Relaxed surfaces of Zr6ON5 (C2/m)

Miller indices refer to the conventional cell with roughly a = 5.7 Å, b = 9.8 Å, c = 5.7 Å, beta = 109.6°. A slab's termination, or an adsorbate's site, needn't be the most stable one. Unless it was free, the lattice is the bulk crystal's, which may come from another functional.

A (131) slab (25 N, 5 O and 30 Zr atoms), relaxed in r2SCAN:
60
Lattice="7.255 0 0 2.8988 8.7106 0 0 0 24.322" pbc="T T F"
N 5.118 0.709 7.444
N 0.749 2.175 7.507
N 3.628 3.645 7.486
N 6.546 5.087 7.491
O 2.187 6.522 7.545
N 5.086 7.975 7.472
Zr 0.064 0.094 7.696
Zr 2.962 1.446 7.725
Zr 5.77 2.882 7.702
Zr 1.435 4.252 7.705
Zr 4.445 5.768 7.693
Zr 7.197 7.323 7.704
N 0.033 0.001 9.846
Zr 5.128 0.697 9.84
Zr 6.557 5.089 9.811
O 2.898 1.457 9.949
Zr 7.93 2.213 9.872
N 5.798 2.908 9.904
Zr 3.662 3.7 9.869
N 1.469 4.344 9.879
N 4.363 5.803 9.885
Zr 2.17 6.521 9.881
N 7.262 7.258 9.886
Zr 5.074 7.907 9.852
Zr 0.021 0.006 12.044
Zr 1.517 4.324 12.148
Zr 7.292 7.341 12.146
N 5.082 0.726 12.161
N 7.973 2.179 12.168
Zr 5.77 2.822 12.176
N 3.645 3.622 12.159
O 6.531 5.081 12.161
Zr 4.29 5.839 12.174
N 9.418 6.541 12.163
N 5.09 7.984 12.154
Zr 2.888 1.447 12.278
N 5.801 2.905 14.436
Zr 3.638 3.642 14.441
N 8.699 4.359 14.437
N 4.338 5.819 14.443
N 7.264 7.255 14.418
O 2.91 8.706 14.373
Zr 5.036 0.755 14.482
N 2.875 1.451 14.476
Zr 7.989 2.256 14.47
Zr 6.506 5.074 14.511
Zr 9.401 6.463 14.453
Zr 5.133 7.95 14.45
Zr 7.202 0.006 16.597
Zr 2.845 1.358 16.626
Zr 5.866 2.84 16.618
Zr 8.617 4.395 16.629
Zr 4.372 5.911 16.617
Zr 7.293 7.28 16.62
O 3.62 3.641 16.777
N 6.516 5.076 16.831
N 2.18 6.518 16.836
N 5.058 7.988 16.815
N 5.046 0.743 16.878
N 7.977 2.188 16.85

A (10-1) slab (25 N, 5 O and 30 Zr atoms), relaxed in r2SCAN:
60
Lattice="6.4853 0 0 0 9.7424 0 0 0 24.3589" pbc="T T F"
N 1.626 1.627 7.488
N 4.857 1.63 7.496
O 1.615 4.871 7.534
N 4.87 4.871 7.502
N 1.626 8.115 7.488
N 4.857 8.112 7.496
Zr 0.006 0 7.72
Zr 3.235 0 7.729
Zr 3.28 3.187 7.732
Zr 6.44 3.189 7.717
Zr 3.28 6.556 7.732
Zr 6.44 6.553 7.717
Zr 4.862 4.871 9.817
N 0.002 0 9.887
O 3.245 0 9.949
Zr 1.594 1.68 9.863
Zr 4.897 1.675 9.876
N 3.25 3.247 9.917
N 6.484 3.272 9.907
Zr 1.63 4.871 9.915
N 3.25 6.495 9.917
N 6.484 6.47 9.907
Zr 1.594 8.062 9.863
Zr 4.897 8.067 9.876
Zr 0.002 0 12.07
N 1.627 1.593 12.179
N 4.87 1.612 12.179
Zr 0.053 3.196 12.181
Zr 3.202 3.196 12.178
N 1.627 4.871 12.179
O 4.87 4.871 12.179
Zr 0.053 6.547 12.181
Zr 3.202 6.547 12.178
N 1.627 8.15 12.179
N 4.87 8.13 12.179
Zr 3.253 0 12.288
O 0.009 0 14.41
N 0.004 3.247 14.442
Zr 1.624 4.871 14.444
N 0.004 6.495 14.442
N 3.253 0 14.472
Zr 1.661 1.68 14.496
Zr 4.843 1.675 14.483
N 3.256 3.272 14.452
Zr 4.878 4.871 14.542
N 3.256 6.47 14.452
Zr 1.661 8.062 14.496
Zr 4.843 8.067 14.483
Zr 0.02 0 16.63
Zr 3.248 0 16.638
Zr 3.3 3.189 16.642
Zr 6.459 3.187 16.627
Zr 3.3 6.553 16.642
Zr 6.459 6.556 16.627
O 1.639 4.871 16.825
N 1.629 1.627 16.871
N 4.882 1.63 16.863
N 4.87 4.871 16.857
N 1.629 8.115 16.871
N 4.882 8.112 16.863
